Relaxed structures: Fd-3m Si(100) on C2/c SrGa4O7(110)

6 cells of Si(100) on 2 of SrGa4O7(110), with [03-1] along [1-12]; the film is strained by +3.6% and −1.0% in the plane and −1.1% along its normal. The learned potential PET-MAD placed the film on the substrate, for up to three pairs of terminations. DFT then relaxed up to 6 Å on each side of the interface, with the rest of the substrate held and the rest of the film rigid, and the same atoms of each slab alone.

The interface (Ga48H12O84Si102Sr12), relaxed in r2SCAN+rVV10:
258
Lattice="3.883 7.9492 0 -7.5277 7.9492 0 0 0 60.48" pbc="T T F"
O -2.511 6.52 7.469
O -4.333 14.469 7.469
Ga -1.036 5.745 8.026
O -4.999 10.169 8.026
O 0.706 10.169 8.026
Ga -2.858 13.694 8.026
O -5.452 6.934 8.257
O 0.254 6.934 8.257
Sr -6.963 9.009 8.313
Sr -1.258 9.009 8.313
O -0.949 4.141 8.82
Ga -3.759 6.577 8.833
Ga 1.947 6.577 8.833
O -2.772 12.09 8.82
Ga -2.69 3.324 9.282
Ga -4.512 11.273 9.282
O -3.82 4.855 9.624
O 1.885 4.855 9.624
O -2.966 7.88 9.828
O 2.74 7.881 9.828
Ga 0.276 4.125 10.281
Ga -1.546 12.074 10.281
O 0.599 2.354 10.464
O -1.223 10.303 10.464
O -2.234 2.747 10.978
O -4.056 10.697 10.978
Ga -3.645 8.927 11.129
Ga 2.06 8.927 11.129
O -0.406 5.146 11.586
O -2.228 13.095 11.586
O -5.3 8.169 11.652
O 0.405 8.169 11.652
Ga -6.495 9.543 12.062
Ga -0.789 9.543 12.062
Ga -5.402 6.524 12.522
Ga 0.303 6.524 12.522
O -0.633 0.902 12.59
O -2.455 8.851 12.59
Sr -2.218 4.218 13.04
Sr -4.041 12.167 13.04
O -3.742 6.194 13.22
O 1.963 6.194 13.22
O -5.849 10.521 13.424
O -0.144 10.521 13.424
Ga -2.55 7.468 13.849
Ga 3.155 7.468 13.849
O -0.89 6.7 13.931
O -2.712 14.649 13.931
Ga 0.966 2.971 15.049
O -0.694 3.738 14.966
Ga -0.857 10.92 15.049
O -2.517 11.688 14.966
O -3.262 7.866 15.474
O 2.443 7.866 15.474
O -3.547 4.244 15.678
O -5.369 12.193 15.678
Sr -5.071 6.221 15.857
Sr 0.634 6.221 15.857
O -6.657 9.537 16.307
O -0.951 9.537 16.307
Ga -1.887 3.914 16.376
Ga -3.709 11.864 16.376
Ga -0.794 0.877 16.853
Ga -2.617 8.827 16.853
O -1.982 2.271 17.269
O -1.174 5.318 17.285
O -3.804 10.22 17.269
O -2.997 13.268 17.285
Ga -5.469 9.472 17.761
Ga 0.236 9.472 17.761
O -5.071 7.697 17.934
O 0.634 7.697 17.934
O -2.218 8.081 18.473
O 3.487 8.081 18.473
Ga -1.82 6.306 18.645
Ga -3.642 14.255 18.645
O -3.485 5.557 19.137
O 2.22 5.557 19.137
O -6.115 10.46 19.121
O -0.41 10.46 19.121
Ga -4.673 6.951 19.553
Ga 1.033 6.951 19.553
Ga -3.58 3.914 20.03
Ga -5.402 11.864 20.03
O -0.633 6.241 20.099
O -2.455 14.19 20.099
Sr -0.396 1.608 20.549
Sr -2.218 9.557 20.549
O -1.92 3.584 20.729
O -3.742 11.534 20.729
O -4.027 7.912 20.932
O 1.678 7.912 20.932
O 0.933 4.09 21.44
Ga -0.727 4.858 21.358
O -0.89 12.04 21.44
Ga -2.55 12.807 21.358
O -6.4 9.078 22.475
O -0.694 9.078 22.475
Ga -4.74 8.31 22.557
Ga 0.966 8.31 22.557
O -1.44 5.257 22.982
O -3.262 13.206 22.982
O -3.547 9.584 23.186
O 2.158 9.584 23.186
Sr -3.249 3.611 23.366
Sr -5.071 11.56 23.366
O -4.825 6.939 23.828
O 0.882 6.888 23.765
Ga -0.063 1.295 23.875
Ga -1.884 9.277 23.875
Ga -0.799 6.24 24.336
Ga -2.596 14.157 24.346
O 0.618 2.742 24.728
O -1.984 7.627 24.727
O -1.251 10.733 24.746
O -3.817 15.529 24.73
Ga 2.051 6.836 25.223
Ga -3.635 6.926 25.28
O 2.459 5.087 25.525
O -3.216 5.18 25.536
O -0.359 5.497 25.942
O -2.214 13.402 25.962
Ga 0.019 3.717 26.105
Ga -1.81 11.638 26.191
O 1.312 7.937 26.465
O -1.679 3.062 26.597
O -4.334 7.925 26.612
O -3.458 11.008 26.882
Ga -2.819 4.439 27.15
Ga -4.747 12.328 27.188
Ga 2.187 9.281 27.264
O 0.053 0.992 27.536
Ga -3.509 9.249 27.523
O 1.127 3.615 27.604
O -0.529 11.512 27.557
O -1.719 8.886 27.671
Sr -6.235 6.944 27.869
Sr -0.304 6.902 27.958
O -2.075 5.358 28.572
O -4.334 13.492 28.551
Ga 0.684 2.212 28.812
Ga -0.777 10.114 28.76
O -4.904 9.495 28.871
O 1.262 9.6 28.921
Si 2.065 5.728 29.861
Si -1.436 1.808 30.207
Si -2.438 5.604 30.216
Si -4.792 5.73 30.35
Si -4.41 9.708 30.507
Si -1.984 9.814 30.727
Si 2.519 7.633 31.338
Si -5.136 11.818 31.422
Si -1.595 3.77 31.51
Si -1.487 7.606 31.459
Si -5.066 7.699 31.653
Si -1.404 11.846 31.773
Si 0.545 7.657 32.734
Si 0.437 3.768 32.782
Si -7.085 7.794 32.859
Si -3.362 3.674 33.033
Si -3.229 7.7 33.049
Si -3.359 11.832 32.999
Si 0.44 1.816 34.186
Si 0.488 5.731 34.162
Si 0.527 9.6 34.215
Si -3.267 9.768 34.247
Si -3.311 5.699 34.282
Si -3.256 13.797 34.256
Si -1.456 1.774 35.602
Si -5.219 5.749 35.602
Si -1.416 5.749 35.602
Si 2.388 5.749 35.602
Si -5.18 9.723 35.602
Si -1.376 9.723 35.602
Si -1.436 3.761 36.914
Si -5.2 7.736 36.914
Si -1.396 7.736 36.914
Si 2.408 7.736 36.914
Si -5.16 11.71 36.914
Si -1.356 11.711 36.914
Si -3.337 3.761 38.289
Si 0.466 3.761 38.289
Si -7.101 7.736 38.289
Si -3.298 7.736 38.289
Si 0.506 7.736 38.289
Si -3.258 11.71 38.289
Si 0.446 1.774 39.601
Si -3.318 5.749 39.601
Si 0.486 5.749 39.601
Si -3.278 9.723 39.601
Si 0.526 9.723 39.601
Si -3.238 13.698 39.601
Si -1.456 1.774 40.975
Si -5.219 5.749 40.975
Si -1.416 5.749 40.975
Si 2.388 5.749 40.975
Si -5.18 9.723 40.975
Si -1.376 9.723 40.975
Si -1.436 3.761 42.288
Si -5.2 7.736 42.288
Si -1.396 7.736 42.288
Si 2.408 7.736 42.288
Si -5.16 11.71 42.288
Si -1.356 11.711 42.288
Si -3.337 3.761 43.662
Si 0.466 3.761 43.662
Si -7.101 7.736 43.662
Si -3.298 7.736 43.662
Si 0.506 7.736 43.662
Si -3.258 11.71 43.662
Si 0.446 1.774 44.975
Si -3.318 5.749 44.975
Si 0.486 5.749 44.975
Si -3.278 9.723 44.975
Si 0.526 9.723 44.975
Si -3.238 13.698 44.975
Si -1.456 1.774 46.349
Si -5.219 5.749 46.349
Si -1.416 5.749 46.349
Si 2.388 5.749 46.349
Si -5.18 9.723 46.349
Si -1.376 9.723 46.349
Si -1.435 3.762 47.659
Si -5.199 7.737 47.659
Si -1.396 7.737 47.659
Si 2.408 7.737 47.659
Si -5.16 11.711 47.659
Si -1.356 11.711 47.659
Si -3.337 3.737 49.033
Si 0.467 3.737 49.033
Si -7.101 7.712 49.033
Si -3.297 7.712 49.033
Si 0.506 7.712 49.033
Si -3.258 11.686 49.033
Si 0.448 1.748 50.346
Si -3.316 5.723 50.346
Si 0.488 5.723 50.346
Si -3.276 9.697 50.346
Si 0.527 9.697 50.346
Si -3.237 13.672 50.346
Si -1.454 2.058 51.659
Si -5.218 6.032 51.659
Si -1.414 6.032 51.659
Si 2.389 6.032 51.659
Si -5.178 10.007 51.659
Si -1.375 10.007 51.659
H -1.465 3.507 51.968
H -5.229 7.482 51.968
H -1.425 7.482 51.968
H 2.378 7.482 51.968
H -5.189 11.456 51.968
H -1.386 11.456 51.968
H -1.404 5.366 52.985
H 2.4 5.366 52.985
H -5.168 9.341 52.985
H -1.364 9.341 52.985
H 2.439 9.341 52.985
H -1.324 13.315 52.985

The strained slab of Fd-3m Si(100) alone (H12Si102), relaxed in r2SCAN+rVV10:
114
Lattice="3.883 7.9492 0 -7.5277 7.9492 0 0 0 35.84" pbc="T T F"
Si -0.596 5.647 6.628
Si -1.997 13.745 6.582
Si -0.558 1.815 6.669
Si -4.473 9.713 6.673
Si -2.238 9.674 7.076
Si -4.212 13.778 7.099
Si -1.483 3.744 7.722
Si 2.373 7.887 7.722
Si -1.477 7.553 7.77
Si -5.201 7.75 7.76
Si -5.058 11.685 7.811
Si -1.45 11.787 7.805
Si -3.368 3.752 9.12
Si 0.487 3.813 9.103
Si 0.472 7.748 9.116
Si -3.341 7.632 9.203
Si -7.092 7.88 9.16
Si -3.252 11.713 9.31
Si 0.432 1.869 10.5
Si -3.336 5.68 10.51
Si 0.479 5.781 10.46
Si -3.298 9.656 10.504
Si 0.497 9.731 10.458
Si -3.244 13.79 10.49
Si -1.47 1.789 11.864
Si -5.234 5.764 11.864
Si -1.431 5.764 11.864
Si 2.373 5.764 11.864
Si -5.194 9.738 11.864
Si -1.391 9.738 11.864
Si -1.451 3.776 13.176
Si -5.214 7.751 13.176
Si -1.411 7.751 13.176
Si 2.393 7.751 13.176
Si -5.175 11.726 13.176
Si -1.371 11.726 13.176
Si -3.352 3.776 14.551
Si 0.451 3.776 14.551
Si -7.116 7.751 14.551
Si -3.313 7.751 14.551
Si 0.491 7.751 14.551
Si -3.273 11.726 14.551
Si 0.431 1.789 15.863
Si -3.333 5.764 15.863
Si 0.471 5.764 15.863
Si -3.293 9.738 15.863
Si 0.511 9.738 15.863
Si -3.253 13.713 15.863
Si -1.47 1.789 17.238
Si -5.234 5.764 17.238
Si -1.431 5.764 17.238
Si 2.373 5.764 17.238
Si -5.194 9.738 17.238
Si -1.391 9.738 17.238
Si -1.451 3.776 18.55
Si -5.214 7.751 18.55
Si -1.411 7.751 18.55
Si 2.393 7.751 18.55
Si -5.175 11.726 18.55
Si -1.371 11.726 18.55
Si -3.352 3.776 19.924
Si 0.451 3.776 19.924
Si -7.116 7.751 19.924
Si -3.313 7.751 19.924
Si 0.491 7.751 19.924
Si -3.273 11.726 19.924
Si 0.431 1.789 21.237
Si -3.333 5.764 21.237
Si 0.471 5.764 21.237
Si -3.293 9.738 21.237
Si 0.511 9.738 21.237
Si -3.253 13.713 21.237
Si -1.47 1.789 22.611
Si -5.234 5.764 22.611
Si -1.431 5.764 22.611
Si 2.373 5.764 22.611
Si -5.194 9.738 22.611
Si -1.391 9.738 22.611
Si -1.45 3.777 23.921
Si -5.214 7.752 23.921
Si -1.411 7.752 23.921
Si 2.393 7.752 23.921
Si -5.175 11.726 23.921
Si -1.371 11.726 23.921
Si -3.352 3.752 25.295
Si 0.452 3.752 25.295
Si -7.116 7.727 25.295
Si -3.312 7.727 25.295
Si 0.491 7.727 25.295
Si -3.272 11.701 25.295
Si 0.433 1.763 26.608
Si -3.331 5.738 26.608
Si 0.473 5.738 26.608
Si -3.291 9.712 26.608
Si 0.512 9.712 26.608
Si -3.252 13.687 26.608
Si -1.469 2.073 27.921
Si -5.233 6.047 27.921
Si -1.429 6.047 27.921
Si 2.374 6.047 27.921
Si -5.193 10.022 27.921
Si -1.389 10.022 27.921
H -1.48 3.522 28.23
H -5.244 7.497 28.23
H -1.44 7.497 28.23
H 2.363 7.497 28.23
H -5.204 11.471 28.23
H -1.401 11.471 28.23
H -1.419 5.381 29.247
H 2.385 5.381 29.247
H -5.183 9.355 29.247
H -1.379 9.356 29.247
H 2.425 9.356 29.247
H -1.339 13.33 29.247
